Relaxed crystal structures

MnOsSi (Pnma), relaxed in r2SCAN:
{"group": "Pnma", "cell": {"a": 6.235, "b": 3.908, "c": 7.007}, "sites": [["Mn", "4c", 0.0236, 0.25, 0.1785], ["Os", "4c", 0.1614, 0.25, 0.5581], ["Si", "4c", 0.2811, 0.25, 0.8772]]}

ThMnSi (Pnma), relaxed in r2SCAN:
{"group": "Pnma", "cell": {"a": 7.157, "b": 4.248, "c": 8.116}, "sites": [["Th", "4c", 0.007, 0.25, 0.1886], ["Mn", "4c", 0.1577, 0.25, 0.5653], ["Si", "4c", 0.2902, 0.25, 0.8987]]}

ReMnSi (Pnma), relaxed in r2SCAN:
{"group": "Pnma", "cell": {"a": 6.811, "b": 2.926, "c": 8.313}, "sites": [["Mn", "4c", 0.0032, 0.25, 0.1376], ["Re", "4c", 0.1526, 0.25, 0.5903], ["Si", "4c", 0.3029, 0.25, 0.8548]]}

ReMnSi (Pnma), relaxed in r2SCAN:
{"group": "Pnma", "cell": {"a": 5.646, "b": 3.826, "c": 7.161}, "sites": [["Re", "4c", 0.0489, 0.25, 0.1762], ["Mn", "4c", 0.1458, 0.25, 0.5465], ["Si", "4c", 0.2379, 0.25, 0.8623]]}

ReMnSi (P-3m1), relaxed in r2SCAN:
{"group": "P-3m1", "cell": {"a": 4.205, "c": 5.09}, "sites": [["Mn", "1a", 0, 0, 0], ["Mn", "1b", 0, 0, 0.5], ["Re", "2d", "1/3", "2/3", 0.19], ["Si", "2d", "1/3", "2/3", 0.6882]]}

ReMnSi (P-62m), relaxed in r2SCAN:
{"group": "P-62m", "cell": {"a": 6.748, "c": 3.105}, "sites": [["Mn", "3g", 0.6114, 0, 0.5], ["Re", "3f", 0.2771, 0, 0], ["Si", "2c", "1/3", "2/3", 0], ["Si", "1b", 0, 0, 0.5]]}
